Relaxed point defects in AgCd2GaS4 (Pmn21)

Each is one defect in a periodic cell, named by the atoms that it adds and removes. Nearby atoms may have rearranged, and its site needn't be the most stable one. Unless it was free, the lattice is the bulk crystal's, which may come from another functional.

P in place of one S atom (Ag6Cd12Ga6PS23, charge +1), loosely relaxed in r2SCAN:
48
Lattice="0 6.926 -6.6316 8.1765 0 -6.6316 -8.1765 -6.926 -6.6316" pbc="T T T"
Ga -0.056 -1.333 -16.578
Cd 1.98 2.217 -16.646
S -1.98 -2.298 -15.846
S 0.013 0.804 -15.849
Ag 0.035 1.278 -13.373
Cd -2.081 -2.279 -13.309
Cd 2.032 -2.315 -13.309
Ga -4.087 1.227 -13.288
Ga 4.07 1.238 -13.274
Ag -0.014 -5.88 -13.227
Cd 6.083 4.642 -13.237
S -2.186 2.252 -12.554
S -2.192 -4.69 -12.535
S -4.077 -0.931 -12.518
S 2.201 2.255 -12.487
S -0.005 -1.116 -12.404
Ga 0.254 -0.868 -10.22
Ag 4.582 -0.828 -10.201
Ag -4.659 -0.781 -10.119
Cd -6.168 -4.755 -10.029
Cd -1.964 -4.809 -10.029
Cd 6.116 2.21 -9.987
Cd -2.06 2.311 -10.044
Cd 2.058 2.393 -9.965
Ag 4.119 5.919 -9.959
S -6.331 -2.346 -9.205
S -0.006 1.094 -9.212
S 1.949 4.781 -9.168
S -1.867 4.674 -9.139
S -1.077 -2.537 -9.005
P 1.125 -2.544 -8.989
S -4.067 -5.606 -8.924
S 4.025 1.208 -8.913
S -4.083 1.299 -8.923
Ag 0 1.083 -6.663
Cd -2.009 -2.225 -6.574
Cd 2.016 -2.198 -6.636
Ga 4.08 1.196 -6.632
Cd 2.059 4.661 -6.636
S -4.112 -0.964 -5.977
S -5.997 -4.717 -5.904
S 4.061 -0.954 -5.874
S -2.185 2.203 -5.899
S 2.181 2.224 -5.918
S -0.014 5.634 -5.583
S 0 -1.176 -5.489
Ga 0.018 -1.178 -3.23
S -0.023 0.974 -2.498

P in place of one S atom (Ag6Cd12Ga6PS23, atomic moments summing to 0.6 μB), relaxed in r2SCAN:
48
Lattice="0 6.926 -6.6316 8.1765 0 -6.6316 -8.1765 -6.926 -6.6316" pbc="T T T"
Cd 2.011 2.217 -16.55
Ga -0.005 -1.216 -16.523
S -1.916 -2.305 -15.841
P -0.019 0.973 -15.774
Ag -0.033 -5.847 -13.268
Cd -2.085 -2.291 -13.311
Cd 2.071 -2.305 -13.31
Ag -0.055 1.113 -13.28
Ga -4.13 1.198 -13.267
Ga 4.096 1.201 -13.292
Cd 6.125 4.68 -13.281
S 2.181 2.234 -12.564
S -2.222 2.266 -12.552
S -2.207 -4.697 -12.472
S -4.099 -0.959 -12.52
S 0.001 -1.242 -12.283
Cd -6.184 -4.683 -10.002
Ga 0.007 -1.209 -9.985
Ag -4.117 -1.077 -9.971
Ag 4.126 -1.086 -9.979
Cd 6.143 2.214 -10.001
Cd -2.002 2.275 -9.997
Cd 2.051 2.269 -10
Ag 4.134 5.827 -9.959
Cd -2.059 -4.673 -9.897
S 1.918 -2.212 -9.259
S -6.26 -2.273 -9.212
S -1.916 -2.197 -9.243
S 0.017 0.952 -9.237
S -1.895 4.686 -9.201
S 1.915 4.693 -9.219
S -4.152 -5.698 -8.905
S 4.08 1.233 -8.906
S -4.044 1.253 -8.928
Cd -2.063 -2.219 -6.706
Cd 2.056 -2.246 -6.721
Ag -0.013 1.074 -6.679
Cd 2.043 4.662 -6.667
Ga 4.082 1.207 -6.625
S -6.012 -4.712 -5.855
S 4.073 -0.957 -5.882
S -4.106 -0.949 -5.893
S -2.188 2.233 -5.909
S 2.165 2.221 -5.911
S 0.007 -1.259 -5.604
S 0.006 5.678 -5.557
Ga 0.008 -1.224 -3.323
S -0.012 0.925 -2.554

P in place of one S atom (Ag12Cd24Ga12PS47, charge -1), relaxed in r2SCAN:
96
Lattice="8.1765 6.926 -6.6316 -8.1765 6.926 -6.6316 0 13.8519 6.6316" pbc="T T T"
Ga 0.004 19.557 -10.023
Ga 0.004 12.639 -9.945
S -1.894 11.607 -9.202
S 1.904 11.612 -9.203
S 0.002 14.79 -9.193
S 0.002 21.695 -9.109
Cd -2.071 11.61 -6.655
Cd 2.078 11.609 -6.656
Ag -0.001 8.024 -6.628
Ga -4.089 8.143 -6.625
Ga 4.088 8.145 -6.624
Cd -6.196 11.627 -6.621
Cd 6.205 11.631 -6.615
Ag -0.009 14.943 -6.643
Ga -4.085 15.073 -6.623
Ga 4.078 15.074 -6.623
Cd -2.065 18.53 -6.647
Cd 2.064 18.525 -6.648
Ag -0.002 21.873 -6.591
S -5.973 9.153 -5.888
S -2.183 9.17 -5.89
S 2.181 9.169 -5.891
S 5.972 9.156 -5.887
S -4.075 12.926 -5.88
S 4.079 12.925 -5.882
S -2.179 16.102 -5.872
S 2.169 16.096 -5.874
S -2.191 23.036 -5.872
S 2.188 23.035 -5.872
S 0.004 12.601 -5.591
S 0.002 19.527 -5.564
S 0.002 26.461 -5.596
Cd 6.155 9.212 -3.351
Cd -6.199 16.067 -3.354
Cd 6.199 16.064 -3.351
Ga 0.003 5.689 -3.301
Ag -4.077 5.84 -3.315
Ag 4.099 5.843 -3.316
Cd -6.154 9.216 -3.349
Cd -2.031 9.173 -3.342
Cd 2.03 9.177 -3.341
Ga 0.004 12.624 -3.312
Ag -4.106 12.746 -3.334
Ag 4.132 12.746 -3.337
Cd -2.033 16.089 -3.337
Cd 2.033 16.092 -3.337
Ga 0.002 19.545 -3.293
Ag -4.086 19.674 -3.309
Ag 4.099 19.679 -3.308
Cd -2.026 23.025 -3.329
Cd 2.026 23.029 -3.328
S -1.913 4.676 -2.581
S 1.923 4.681 -2.587
S 0.002 7.865 -2.582
S -1.904 11.612 -2.57
S 1.915 11.618 -2.574
S 0.001 14.78 -2.551
S -6.275 18.517 -2.574
S -1.902 18.522 -2.555
S 1.908 18.525 -2.558
S 6.278 18.514 -2.571
S -6.271 11.614 -2.53
S 6.282 11.608 -2.526
S 0.002 21.704 -2.545
S -4.097 8.179 -2.276
S 4.096 8.181 -2.276
S -4.105 15.099 -2.278
S 4.103 15.097 -2.279
S -4.089 22.014 -2.278
S 4.09 22.018 -2.276
Ag -0.002 1.117 0.009
Ag -0.017 7.978 -0.008
Cd -2.083 11.618 -0.025
Cd 2.082 11.611 -0.027
Ag -0.001 14.94 -0.007
Ga -4.095 15.082 0
Ga 4.092 15.081 -0.001
Cd -6.112 18.533 -0.031
Cd -2.057 18.52 -0.011
Cd 2.06 18.519 -0.012
Cd 6.112 18.535 -0.028
S -2.211 9.203 0.742
S 2.201 9.195 0.739
S -2.184 16.087 0.747
S 2.181 16.085 0.746
S -4.097 12.941 0.78
S 4.093 12.94 0.779
S -4.079 19.838 0.761
S 4.079 19.839 0.761
P 0.007 5.769 0.987
S 0.002 12.602 1.041
S 0.002 19.533 1.037
Ga 0.001 12.623 3.324
Cd -2.015 16.109 3.299
Cd 2.018 16.11 3.299
S 0.002 14.774 4.085
